Relaxed structures from a DFT study of interstitial H in amorphous In-Ga oxide (In:Ga = 1:5)

They can include metastable forms and reference structures, such as a clean host or a free molecule. Learned potentials proposed many of the starting structures, and made any amorphous part.

A periodic cell (Ga60HIn12O108, charge +1), relaxed in HSE06:
181
Lattice="12.9408 0 0 0 12.9408 0 0 0 12.9408" pbc="T T T"
O 9.63 12.279 0.084
In 12.22 8.18 0.166
Ga 6.203 5.173 0.253
Ga 10.106 1.167 0.364
O 8.36 1.687 0.416
Ga 7.87 8.341 0.402
Ga 5.064 10.231 0.351
O 5.898 2.049 0.482
O 2.837 2.266 0.479
O 6.364 11.579 0.63
O 8.482 10.011 0.739
In 2.725 0.264 0.85
O 7.661 4.233 0.866
O 1.178 8.466 0.893
Ga 5.655 0.272 1.105
O 0.03 6.148 1.096
O 11.711 0.596 1.196
O 0.176 3.41 1.174
Ga 9.498 4.286 1.217
O 10.486 2.772 1.356
O 10.619 8.229 1.419
O 11.819 10.839 1.378
Ga 1.977 6.792 1.545
O 1.42 11.841 1.503
Ga 1.951 3.408 1.595
O 2.826 5.048 1.632
Ga 7.241 2.484 1.752
O 8.039 7.133 1.755
O 5.609 5.906 1.891
In 2.272 9.97 1.855
Ga 12.084 2.203 2.176
O 10.422 5.527 2.175
In 9.99 10.112 2.161
O 4.475 10.335 2.169
O 4.251 0.059 2.292
Ga 12.707 12.351 2.253
O 6.967 0.734 2.491
O 3.096 8.022 2.706
O 0.616 1.149 2.807
Ga 4.332 4.862 2.778
Ga 9.715 7.221 2.813
Ga 12.216 5.89 2.863
O 8.346 3.152 3.094
O 5.229 3.262 3.052
Ga 6.785 6.819 3.112
O 2.075 3.232 3.433
O 1.165 6.514 3.393
O 9.678 11.805 3.405
Ga 4.452 9.02 3.529
Ga 7.983 12.609 3.565
O 9.195 8.898 3.688
O 1.291 9.714 3.736
Ga 4.924 11.918 3.692
O 6.145 8.408 3.773
O 11.36 7.213 3.894
O 11.231 2.202 3.962
O 6.735 11.338 3.955
O 12.401 11.832 4.045
O 12.662 4.558 4.13
O 8.512 6.262 4.187
Ga 1.554 1.629 4.342
Ga 9.456 2.274 4.316
O 3.453 5.324 4.348
Ga 1.625 4.855 4.366
Ga 1.821 8.026 4.354
Ga 4.762 2.246 4.51
In 7.376 4.257 4.587
O 6.04 5.782 4.567
O 4.128 10.526 4.624
In 7.586 9.616 4.819
Ga 1.034 11.218 4.812
O 4.804 0.429 4.901
O 2.002 12.825 4.914
O 8.552 0.803 4.952
Ga 10.78 11.484 4.968
Ga 12.103 3.209 5.262
O 3.48 8.199 5.302
Ga 11.782 8.166 5.375
O 9.095 3.599 5.534
O 3.186 2.235 5.559
O 6.17 2.868 5.563
In 4.475 6.434 5.708
O 0.666 2.337 5.819
O 11.57 9.953 5.79
Ga 8.851 6.829 5.892
O 0.549 7.578 5.865
O 9.014 10.825 5.926
Ga 3.311 0.354 6.171
O 1.553 4.886 6.283
O 7.554 8.041 6.347
O 1.749 10.475 6.289
Ga 3.728 9.983 6.366
O 10.679 12.775 6.383
Ga 8.73 12.574 6.524
O 10.372 7.721 6.613
O 6.891 12.859 6.684
Ga 6.789 1.762 6.839
O 11.311 3.383 6.887
O 5.746 9.909 6.995
Ga 2.04 3.097 7.052
O 3.946 11.826 7.097
Ga 0.71 6.243 7.198
O 9.083 5.613 7.298
Ga 9.499 3.75 7.374
Ga 5.698 11.722 7.533
In 10.287 9.72 7.552
O 4.41 6.526 7.724
O 2.57 1.206 7.849
O 8.096 2.631 7.875
Ga 6.941 8.819 7.92
O 3.652 3.636 8.01
O 3.121 9.146 7.958
Ga 1.479 9.995 7.995
Ga 10.865 12.808 8.24
O 5.715 1.885 8.31
O 12.069 6.144 8.284
Ga 10.268 6.605 8.372
O 8.338 9.902 8.445
O 8.991 12.763 8.436
Ga 12.065 3.03 8.574
O 0.917 3.404 8.617
O 12.935 9.16 8.604
O 1.639 6.751 8.729
Ga 4.542 4.993 8.785
Ga 3.285 7.563 8.916
O 11.106 11.124 8.878
O 11.854 1.177 8.992
Ga 4.035 1.984 9.025
O 6.362 4.683 9.119
O 10.436 3.702 9.167
O 1.363 11.418 9.204
O 6.267 11.801 9.237
O 10.433 8.277 9.339
Ga 2.135 0.098 9.377
Ga 6.915 2.889 9.391
O 6.594 7.704 9.39
Ga 8.053 11.511 9.441
O 3.93 0.202 9.771
In 12.874 7.431 9.793
Ga 7.308 6.041 9.935
O 9.141 5.961 9.885
O 4.026 6.024 10.236
In 12.648 10.563 10.227
Ga 1.464 3.113 10.446
O 3.569 8.56 10.514
O 1.22 1.167 10.585
O 3.332 2.873 10.552
O 5.778 2.163 10.831
O 8.175 2.945 10.776
Ga 9.669 9.177 10.805
Ga 5.327 12.515 10.832
Ga 12.293 1.126 10.873
Ga 9.991 3.194 10.869
H 4.348 10.319 10.907
O 12.512 3.146 10.953
O 8.542 10.614 10.974
In 5.357 7.807 11.172
O 0.697 8.776 11.248
O 5.131 10.693 11.337
O 7.167 12.848 11.409
O 10.575 1.573 11.537
Ga 9.963 6.28 11.5
O 11.798 6.637 11.501
O 12.311 12.257 11.453
O 1.593 4.655 11.585
O 6.672 6.208 11.707
O 11.195 9.782 11.737
Ga 3.261 5.359 11.839
Ga 7.26 1.717 11.898
O 9.006 7.808 11.909
Ga 2.368 8.596 12.05
Ga 4.37 2.438 12.155
O 10.197 4.594 12.258
O 4.364 0.317 12.444
O 4.662 4.345 12.537
In 12.599 4.672 12.503
Ga 7.986 11.508 12.592
O 2.959 6.949 12.742
Ga 11.233 11.464 12.695
O 6.069 8.658 12.914
O 3.203 9.997 12.893

A periodic cell (Ga60HIn12O108, charge +1), relaxed in r2SCAN:
181
Lattice="12.9408 0 0 0 12.9408 0 0 0 12.9408" pbc="T T T"
O 9.531 12.305 0.053
Ga 6.149 5.369 0.201
In 12.17 8.214 0.199
O 6.026 8.579 0.213
Ga 9.986 1.174 0.385
O 8.204 1.699 0.43
O 5.666 1.889 0.407
Ga 7.862 8.301 0.417
O 2.845 2.355 0.484
Ga 5.149 10.243 0.451
O 8.446 10.002 0.642
O 7.505 4.236 0.802
O 6.408 11.652 0.788
O 1.113 8.524 0.922
O 0.141 3.405 1.147
O -0.001 6.152 1.109
Ga 5.47 0.214 1.227
In 2.452 0.504 1.317
O 11.645 0.559 1.251
Ga 9.358 4.216 1.306
O 11.707 10.768 1.339
O 10.435 2.735 1.367
O 10.509 8.198 1.389
Ga 1.926 6.842 1.524
O 1.305 11.784 1.506
Ga 1.924 3.532 1.556
O 2.824 5.125 1.645
Ga 7 2.54 1.75
O 8.028 7.064 1.749
In 2.265 9.996 1.839
O 5.547 5.989 1.871
Ga 12.092 2.168 2.137
O 10.387 5.47 2.175
In 9.869 10.089 2.156
O 4.449 10.454 2.216
Ga 12.59 12.226 2.225
O 4.155 0.253 2.564
O 6.813 0.825 2.579
O 0.766 1.138 2.716
O 3.085 8.077 2.683
Ga 4.343 4.886 2.771
Ga 9.691 7.181 2.81
Ga 12.191 5.854 2.855
O 5.256 3.242 2.965
O 8.344 3.21 2.984
Ga 6.746 6.85 3.087
O 9.648 11.841 3.325
O 2.055 3.277 3.405
O 1.161 6.528 3.39
Ga 4.433 9.066 3.527
Ga 7.945 12.651 3.513
O 9.127 8.872 3.699
O 6.113 8.425 3.786
O 1.26 9.729 3.76
Ga 4.911 11.962 3.799
O 11.308 2.179 3.92
O 11.353 7.217 3.852
O 6.713 11.375 3.956
O 12.367 11.872 4.042
Ga 9.503 2.293 4.178
O 12.657 4.585 4.177
O 8.547 6.237 4.19
Ga 1.613 1.655 4.349
Ga 1.812 8.037 4.342
Ga 1.635 4.886 4.372
O 3.473 5.319 4.354
Ga 4.8 2.2 4.464
O 6.038 5.751 4.485
In 7.46 4.295 4.593
O 4.091 10.55 4.653
Ga 0.995 11.228 4.836
O 8.595 0.849 4.868
In 7.536 9.642 4.887
Ga 10.736 11.463 4.936
O 2.011 12.821 4.945
O 4.875 0.427 5.078
Ga 12.123 3.194 5.273
O 3.47 8.217 5.287
Ga 11.815 8.156 5.327
O 3.196 2.225 5.521
O 6.184 2.898 5.52
O 9.206 3.587 5.455
In 4.527 6.471 5.674
O 11.634 9.957 5.745
O 0.695 2.323 5.827
O 9.048 10.886 5.849
Ga 8.949 6.832 5.869
O 0.562 7.571 5.861
Ga 3.318 0.331 6.241
O 1.588 4.888 6.296
O 7.589 7.95 6.32
O 1.724 10.506 6.336
O 10.744 12.805 6.349
Ga 3.649 9.973 6.353
Ga 8.803 12.636 6.455
O 10.461 7.699 6.615
O 6.972 12.897 6.636
Ga 6.78 1.786 6.812
O 5.978 9.915 6.761
O 11.354 3.357 6.91
Ga 2.078 3.106 7.056
O 3.999 11.763 7.139
Ga 0.702 6.232 7.201
Ga 9.543 3.729 7.327
O 9.127 5.582 7.256
Ga 5.797 11.686 7.344
In 10.606 9.647 7.633
O 4.437 6.506 7.685
O 8.091 2.689 7.808
Ga 7.088 8.849 7.845
O 2.67 1.131 7.931
O 3.733 3.53 7.971
O 3.155 9.11 7.952
Ga 1.502 9.95 8.037
Ga 10.906 12.847 8.208
O 12.072 6.072 8.306
O 5.8 1.78 8.366
Ga 10.264 6.515 8.406
O 8.577 9.816 8.385
O 9.027 12.81 8.388
O 12.852 9.203 8.54
Ga 12.085 3.078 8.637
O 0.962 3.402 8.614
Ga 4.54 4.951 8.72
O 1.591 6.837 8.704
Ga 3.311 7.488 8.938
O 11.133 11.193 8.947
O 11.856 1.208 9.012
Ga 4.131 1.935 9.109
O 6.37 4.727 9.09
O 6.386 11.505 9.065
O 10.419 3.736 9.171
O 6.622 7.834 9.336
O 1.443 11.363 9.277
Ga 8.222 11.433 9.305
Ga 6.952 2.941 9.368
O 10.531 8.187 9.401
Ga 2.214 0.049 9.477
In 12.815 7.455 9.794
O 4.028 0.126 9.949
O 9.064 5.965 9.882
Ga 7.215 6.137 9.944
O 3.853 5.924 10.097
In 12.688 10.596 10.287
Ga 1.453 3.101 10.457
O 3.586 8.492 10.496
O 1.214 1.143 10.596
O 3.297 2.83 10.552
Ga 5.462 12.111 10.588
O 8.184 2.831 10.74
O 5.726 2.378 10.842
Ga 9.668 9.149 10.794
Ga 12.277 1.115 10.89
Ga 9.973 3.179 10.871
O 12.486 3.151 10.891
O 8.581 10.632 10.92
In 5.551 8.419 11.099
O 0.714 8.824 11.206
O 7.058 12.837 11.333
Ga 9.915 6.251 11.503
O 11.763 6.629 11.525
O 5.538 10.512 11.476
O 12.28 12.267 11.511
O 10.573 1.58 11.587
O 1.571 4.616 11.634
O 6.569 6.415 11.662
O 11.177 9.769 11.733
Ga 3.199 5.481 11.765
Ga 7.138 1.689 11.871
O 8.969 7.798 11.89
Ga 2.414 8.655 11.979
Ga 4.328 2.681 12.159
O 10.143 4.566 12.265
O 4.607 4.503 12.53
In 12.533 4.694 12.485
Ga 7.883 11.51 12.534
H 3.596 11.852 12.595
O 2.805 6.988 12.721
Ga 11.118 11.456 12.671
O 3.928 12.744 12.826
O 3.267 10.018 12.879

A periodic cell (Ga60HIn12O108, charge +1), relaxed in HSE06:
181
Lattice="12.9408 0 0 0 12.9408 0 0 0 12.9408" pbc="T T T"
O 9.543 12.304 0.03
Ga 6.153 5.359 0.201
In 12.165 8.184 0.209
O 6.04 8.589 0.172
Ga 10 1.171 0.379
O 8.217 1.689 0.416
O 5.673 1.879 0.426
Ga 7.866 8.303 0.412
Ga 5.135 10.236 0.423
O 2.854 2.345 0.52
O 8.463 9.999 0.631
O 7.516 4.228 0.799
O 6.402 11.635 0.755
O 1.091 8.515 0.929
O 12.929 6.14 1.109
Ga 5.482 0.195 1.23
O 0.142 3.406 1.158
In 2.467 0.496 1.348
O 11.641 0.562 1.273
Ga 9.368 4.22 1.287
O 11.696 10.778 1.346
O 10.428 2.733 1.366
O 10.517 8.198 1.398
Ga 1.916 6.841 1.519
O 1.309 11.792 1.542
Ga 1.922 3.524 1.577
Ga 7.035 2.512 1.735
O 2.812 5.125 1.655
O 8.016 7.078 1.753
In 2.257 9.989 1.81
O 5.556 5.969 1.879
Ga 12.088 2.172 2.143
O 10.376 5.474 2.171
In 9.867 10.08 2.151
O 4.429 10.425 2.176
Ga 12.582 12.221 2.234
O 4.174 0.219 2.565
O 6.842 0.801 2.557
O 0.77 1.154 2.729
O 3.073 8.077 2.679
Ga 4.329 4.891 2.779
Ga 9.678 7.181 2.811
Ga 12.177 5.859 2.855
O 8.326 3.204 2.995
O 5.226 3.252 3.01
Ga 6.74 6.854 3.091
O 9.649 11.823 3.314
O 2.047 3.292 3.426
O 1.15 6.537 3.387
Ga 4.428 9.081 3.5
Ga 7.957 12.636 3.517
O 9.107 8.873 3.682
O 6.097 8.424 3.787
O 1.285 9.749 3.754
Ga 4.919 11.994 3.838
O 11.294 2.21 3.919
O 11.338 7.217 3.853
O 6.704 11.383 3.961
O 12.363 11.858 4.049
Ga 9.49 2.303 4.187
O 12.65 4.602 4.18
O 8.543 6.232 4.192
Ga 1.811 8.048 4.321
Ga 1.598 1.67 4.365
Ga 1.628 4.906 4.373
O 3.466 5.348 4.359
Ga 4.779 2.248 4.518
O 6.044 5.767 4.502
In 7.438 4.291 4.584
O 4.097 10.558 4.637
Ga 1.006 11.244 4.822
O 8.61 0.839 4.857
In 7.529 9.641 4.878
Ga 10.72 11.455 4.939
O 2.006 12.841 4.959
O 4.854 0.464 5.094
Ga 12.116 3.212 5.27
Ga 11.8 8.148 5.328
O 3.46 8.232 5.279
O 9.166 3.583 5.466
O 3.173 2.244 5.552
O 6.177 2.922 5.558
In 4.527 6.502 5.66
O 0.68 2.341 5.833
O 0.551 7.579 5.847
O 11.591 9.941 5.752
O 9.01 10.912 5.808
Ga 8.947 6.823 5.87
Ga 3.308 0.339 6.258
O 1.569 4.901 6.297
O 7.601 7.951 6.31
Ga 3.62 9.984 6.33
O 1.711 10.525 6.336
Ga 8.794 12.64 6.449
O 10.738 12.787 6.351
O 10.46 7.686 6.625
O 6.967 12.929 6.651
Ga 6.774 1.81 6.848
O 6.022 9.923 6.754
O 11.335 3.353 6.903
Ga 2.067 3.134 7.054
O 4.016 11.755 7.114
Ga 0.697 6.257 7.194
Ga 9.532 3.733 7.332
O 9.135 5.582 7.26
Ga 5.812 11.68 7.331
O 4.431 6.499 7.667
In 10.651 9.625 7.664
O 8.088 2.7 7.836
Ga 7.121 8.853 7.833
O 2.683 1.108 7.948
O 3.147 9.112 7.934
O 3.709 3.533 7.992
Ga 1.5 9.952 8.035
Ga 10.908 12.833 8.201
O 12.079 6.093 8.306
O 5.791 1.816 8.394
Ga 10.272 6.516 8.403
O 8.612 9.815 8.362
O 9.035 12.791 8.38
O 12.853 9.205 8.54
Ga 12.079 3.054 8.617
O 0.951 3.381 8.615
Ga 4.544 4.953 8.71
O 1.585 6.859 8.693
Ga 3.312 7.484 8.917
O 11.843 1.199 9.011
O 11.156 11.19 8.95
Ga 4.114 1.933 9.114
O 6.369 4.74 9.1
O 6.407 11.504 9.051
O 10.435 3.732 9.175
O 6.649 7.843 9.331
O 1.453 11.351 9.283
Ga 8.24 11.413 9.292
Ga 6.947 2.96 9.394
O 10.538 8.183 9.414
Ga 2.229 0.032 9.489
In 12.82 7.46 9.795
O 9.073 5.972 9.88
Ga 7.225 6.144 9.948
O 4.04 0.118 9.957
O 3.831 5.908 10.079
In 12.703 10.598 10.295
Ga 1.454 3.085 10.456
O 3.612 8.466 10.479
O 1.212 1.128 10.581
O 3.296 2.799 10.574
Ga 5.48 12.103 10.57
O 8.199 2.817 10.74
Ga 9.686 9.143 10.816
Ga 12.282 1.108 10.883
O 5.741 2.4 10.876
O 12.501 3.134 10.911
Ga 9.984 3.172 10.868
O 8.585 10.615 10.911
In 5.57 8.43 11.072
O 0.732 8.827 11.181
O 7.06 12.83 11.331
O 5.509 10.507 11.448
Ga 9.935 6.246 11.492
O 11.78 6.629 11.526
O 12.286 12.26 11.513
O 10.588 1.58 11.589
O 1.575 4.603 11.626
O 6.571 6.406 11.66
O 11.197 9.761 11.739
Ga 3.196 5.476 11.753
Ga 7.147 1.679 11.866
O 8.987 7.787 11.898
Ga 2.427 8.644 11.944
Ga 4.332 2.679 12.181
O 10.159 4.566 12.254
O 4.601 4.507 12.534
In 12.555 4.679 12.484
Ga 7.896 11.507 12.528
H 3.584 11.86 12.592
O 2.775 6.98 12.705
Ga 11.127 11.448 12.671
O 3.912 12.741 12.848
O 3.247 10.009 12.852

A periodic cell (Ga60HIn12O108, charge +1), relaxed in r2SCAN:
181
Lattice="12.9408 0 0 0 12.9408 0 0 0 12.9408" pbc="T T T"
In 12.155 8.065 0.129
O 9.69 12.218 0.058
Ga 6.248 5.227 0.242
Ga 7.856 8.171 0.206
Ga 10.101 1.126 0.404
O 8.313 1.518 0.5
Ga 5.471 10.284 0.468
O 5.883 2.075 0.565
O 2.854 2.339 0.55
O 8.426 9.9 0.691
O 6.569 11.725 0.834
O 7.653 4.187 0.913
O 1.086 8.438 0.882
In 2.642 0.382 1.077
O 0.002 6.109 1.083
O 11.713 0.59 1.237
O 0.15 3.399 1.184
Ga 9.489 4.275 1.208
Ga 5.633 0.335 1.266
O 10.456 2.745 1.371
Ga 1.916 6.79 1.503
O 10.647 8.241 1.482
O 11.815 10.839 1.48
Ga 1.921 3.487 1.618
O 2.834 5.09 1.637
O 8.027 7.12 1.702
In 2.133 9.963 1.741
O 1.397 11.879 1.665
Ga 7.248 2.499 1.807
O 4.307 10.137 1.827
O 5.586 5.937 1.861
O 10.417 5.524 2.135
In 9.91 10.109 2.145
Ga 12.066 2.212 2.211
Ga 12.652 12.356 2.348
O 4.235 0.011 2.436
O 6.876 0.832 2.684
O 3.008 8.011 2.679
O 0.642 1.171 2.824
Ga 4.337 4.907 2.803
Ga 9.688 7.219 2.781
Ga 12.185 5.853 2.865
O 8.379 3.13 3.137
O 5.217 3.297 3.127
Ga 6.781 6.832 3.064
O 1.103 6.487 3.381
Ga 4.405 9.036 3.379
O 9.663 11.873 3.366
O 2.079 3.251 3.453
Ga 7.967 12.627 3.612
O 6.102 8.444 3.66
O 9.145 8.888 3.696
O 1.228 9.721 3.71
O 11.295 7.139 3.93
Ga 4.95 12.067 3.911
O 11.219 2.129 3.999
O 6.689 11.367 3.966
O 12.63 4.502 4.131
O 8.52 6.223 4.132
O 12.362 11.902 4.144
Ga 1.789 8.025 4.298
Ga 1.568 1.639 4.379
Ga 9.441 2.222 4.372
Ga 1.605 4.865 4.367
O 3.428 5.373 4.363
O 6.025 5.785 4.494
O 4.077 10.551 4.47
Ga 4.753 2.35 4.628
In 7.399 4.274 4.606
In 7.507 9.605 4.843
Ga 1.019 11.219 4.809
O 2.043 12.816 4.934
Ga 10.708 11.466 4.996
O 4.865 0.527 5.107
O 8.475 0.797 5.072
O 3.477 8.234 5.229
Ga 12.082 3.169 5.297
Ga 11.781 8.156 5.336
O 3.143 2.255 5.599
O 9.113 3.57 5.562
O 6.176 2.934 5.678
In 4.518 6.494 5.683
Ga 8.943 6.797 5.821
O 0.552 7.585 5.829
O 11.594 9.946 5.776
O 8.972 10.855 5.827
O 0.646 2.293 5.86
Ga 3.677 9.935 6.237
Ga 3.301 0.336 6.258
O 1.526 4.864 6.274
O 7.556 7.903 6.254
O 1.753 10.445 6.271
O 10.646 12.721 6.485
O 10.413 7.7 6.628
Ga 8.7 12.516 6.597
O 5.928 9.861 6.749
Ga 6.796 1.738 6.896
O 11.311 3.323 6.939
O 6.865 12.804 6.908
Ga 2.021 3.115 7.056
O 3.973 11.711 7.063
O 9.103 5.572 7.234
Ga 0.685 6.239 7.151
Ga 9.503 3.721 7.399
Ga 5.696 11.543 7.581
O 4.472 6.479 7.693
In 10.63 9.643 7.676
Ga 7.109 8.798 7.787
O 2.613 1.113 7.902
O 8.108 2.617 7.94
O 3.204 9.079 7.89
O 3.656 3.564 7.99
Ga 1.54 9.902 7.98
O 12.04 6.053 8.224
Ga 10.828 12.786 8.341
O 5.747 1.901 8.394
Ga 10.23 6.54 8.36
O 8.569 9.79 8.36
O 12.882 9.187 8.498
O 8.941 12.697 8.535
Ga 12.073 3.027 8.638
O 0.941 3.373 8.638
O 1.602 6.811 8.645
Ga 4.539 4.936 8.755
Ga 3.323 7.464 8.921
O 11.837 1.165 9.049
Ga 4.051 1.946 9.048
O 11.126 11.137 9.069
O 10.436 3.729 9.223
O 1.469 11.316 9.227
O 6.334 4.718 9.278
O 6.587 7.872 9.346
O 6.233 11.023 9.287
Ga 2.204 0.01 9.434
O 10.586 8.191 9.4
Ga 8.09 11.321 9.408
Ga 6.925 2.919 9.467
In 12.792 7.379 9.714
O 4.04 0.102 9.767
O 9.024 6.018 9.821
O 3.84 5.937 10.107
Ga 7.158 6.199 10.089
In 12.772 10.536 10.304
O 3.575 8.558 10.437
Ga 1.51 3.081 10.468
O 1.272 1.116 10.586
O 3.366 2.805 10.576
In 5.528 9.247 10.572
O 8.181 2.838 10.837
Ga 9.799 9.153 10.826
Ga 12.336 1.088 10.911
O 5.767 2.076 10.928
Ga 9.991 3.118 10.893
O 12.542 3.087 10.942
O 8.519 10.472 10.976
O 0.642 8.65 11.146
Ga 5.202 12.602 11.115
Ga 9.921 6.169 11.422
O 7.116 12.736 11.358
O 11.785 6.501 11.457
O 12.426 12.243 11.535
O 10.595 1.515 11.578
O 1.637 4.587 11.642
O 4.863 10.863 11.707
Ga 3.288 5.427 11.794
O 11.275 9.783 11.794
Ga 7.261 1.622 11.949
O 7.037 6.276 11.912
O 9.238 7.79 11.942
Ga 2.344 8.532 11.87
H 3.304 10.668 12.12
Ga 4.382 2.507 12.235
O 10.164 4.52 12.245
O 4.712 4.412 12.477
In 12.6 4.644 12.473
O 2.485 10.271 12.503
O 4.298 0.366 12.635
O 6.193 8.793 12.58
Ga 8.06 11.464 12.595
O 2.851 6.968 12.713
Ga 11.338 11.451 12.764

A periodic cell (Ga60HIn12O108, charge +1), relaxed in HSE06:
181
Lattice="12.9408 0 0 0 12.9408 0 0 0 12.9408" pbc="T T T"
O 9.7 12.222 0.027
In 12.16 8.055 0.138
Ga 7.868 8.183 0.209
Ga 6.257 5.221 0.251
Ga 10.113 1.125 0.386
O 8.324 1.505 0.468
Ga 5.466 10.281 0.456
O 5.893 2.072 0.588
O 2.859 2.323 0.586
O 8.455 9.909 0.673
O 6.57 11.71 0.807
O 7.677 4.179 0.888
O 1.077 8.436 0.889
In 2.684 0.364 1.083
O 0.002 6.104 1.084
O 11.704 0.595 1.246
O 0.144 3.402 1.199
Ga 9.51 4.292 1.173
Ga 5.669 0.329 1.274
O 10.438 2.744 1.368
Ga 1.912 6.789 1.505
O 10.65 8.239 1.473
O 11.813 10.852 1.473
Ga 1.913 3.472 1.639
O 2.818 5.082 1.652
O 8.016 7.132 1.702
In 2.121 9.963 1.733
O 1.412 11.893 1.67
Ga 7.304 2.478 1.775
O 4.295 10.112 1.804
O 5.607 5.902 1.89
O 10.416 5.53 2.128
In 9.921 10.102 2.136
Ga 12.048 2.213 2.214
Ga 12.654 12.363 2.35
O 4.268 12.924 2.427
O 6.93 0.813 2.658
O 3.005 8.01 2.679
Ga 4.319 4.904 2.81
Ga 9.68 7.221 2.774
O 0.604 1.173 2.858
Ga 12.179 5.861 2.864
Ga 6.788 6.829 3.083
O 8.342 3.135 3.152
O 5.181 3.309 3.182
O 1.099 6.495 3.38
Ga 4.403 9.038 3.366
O 9.671 11.85 3.355
O 2.056 3.252 3.474
Ga 7.987 12.609 3.618
O 6.096 8.444 3.655
O 9.135 8.892 3.672
O 1.253 9.732 3.707
O 11.29 7.152 3.916
Ga 4.956 12.065 3.923
O 11.192 2.173 3.996
O 6.69 11.368 3.964
O 12.623 4.53 4.146
O 8.511 6.226 4.127
O 12.358 11.873 4.138
Ga 1.79 8.03 4.289
Ga 1.539 1.643 4.4
Ga 9.418 2.245 4.378
Ga 1.597 4.875 4.372
O 3.417 5.39 4.366
O 6.034 5.807 4.539
O 4.083 10.546 4.465
In 7.344 4.254 4.604
Ga 4.725 2.355 4.666
In 7.511 9.603 4.825
Ga 1.02 11.223 4.805
Ga 10.697 11.454 4.993
O 2.022 12.826 4.952
O 4.831 0.526 5.105
O 8.497 0.789 5.058
O 3.468 8.235 5.229
Ga 12.073 3.187 5.291
Ga 11.767 8.145 5.336
O 3.12 2.254 5.626
O 9.057 3.577 5.572
O 6.157 2.92 5.705
In 4.501 6.502 5.682
Ga 8.932 6.786 5.82
O 0.54 7.585 5.817
O 11.558 9.929 5.78
O 8.939 10.881 5.788
O 0.627 2.313 5.872
O 7.573 7.92 6.245
Ga 3.664 9.935 6.229
Ga 3.286 0.328 6.27
O 1.518 4.874 6.281
O 1.746 10.453 6.272
O 10.645 12.701 6.48
O 10.412 7.684 6.629
Ga 8.695 12.521 6.585
O 5.945 9.862 6.745
Ga 6.784 1.753 6.939
O 11.283 3.323 6.924
O 6.862 12.825 6.92
Ga 2.014 3.131 7.063
Ga 0.683 6.256 7.149
O 3.984 11.702 7.053
O 9.104 5.577 7.239
Ga 9.484 3.729 7.398
Ga 5.707 11.535 7.568
O 4.455 6.473 7.686
In 10.669 9.623 7.696
Ga 7.128 8.808 7.777
O 2.627 1.096 7.918
O 3.196 9.078 7.883
O 8.098 2.635 7.96
O 3.638 3.566 8.019
Ga 1.541 9.906 7.98
O 12.047 6.074 8.227
O 8.603 9.782 8.335
Ga 10.83 12.773 8.328
O 5.74 1.93 8.429
Ga 10.237 6.541 8.354
O 12.884 9.191 8.499
O 8.948 12.681 8.518
Ga 12.063 3.007 8.606
O 0.926 3.357 8.639
O 1.595 6.831 8.641
Ga 4.539 4.941 8.756
Ga 3.32 7.462 8.914
O 11.823 1.16 9.041
Ga 4.043 1.948 9.069
O 11.145 11.135 9.062
O 10.451 3.726 9.217
O 1.476 11.308 9.234
O 6.333 4.743 9.282
O 6.606 7.885 9.341
O 6.26 10.994 9.264
Ga 2.214 0 9.44
O 10.593 8.187 9.409
Ga 8.112 11.295 9.38
Ga 6.92 2.951 9.489
In 12.795 7.388 9.716
O 4.046 0.102 9.786
O 9.034 6.025 9.822
O 3.82 5.928 10.102
Ga 7.17 6.215 10.095
In 12.78 10.54 10.304
O 3.599 8.542 10.432
Ga 1.504 3.071 10.468
O 1.266 1.106 10.569
O 3.355 2.785 10.601
In 5.537 9.248 10.561
O 8.198 2.83 10.829
Ga 9.814 9.152 10.84
Ga 12.339 1.085 10.899
Ga 10.004 3.119 10.884
O 5.775 2.129 10.952
O 12.555 3.077 10.967
O 8.545 10.481 10.96
O 0.658 8.658 11.128
Ga 5.194 12.589 11.134
Ga 9.947 6.177 11.408
O 7.095 12.74 11.356
O 11.805 6.511 11.465
O 12.426 12.239 11.527
O 10.608 1.522 11.57
O 1.641 4.58 11.639
O 4.851 10.85 11.697
Ga 3.286 5.422 11.792
O 11.294 9.775 11.794
Ga 7.265 1.62 11.929
O 7.017 6.276 11.911
O 9.236 7.783 11.934
Ga 2.354 8.523 11.852
H 3.303 10.648 12.122
O 10.184 4.528 12.229
Ga 4.388 2.514 12.258
O 4.704 4.419 12.499
In 12.625 4.639 12.475
O 2.49 10.251 12.503
O 4.313 0.371 12.645
O 6.22 8.816 12.558
Ga 8.07 11.466 12.579
O 2.834 6.962 12.708
Ga 11.342 11.446 12.755
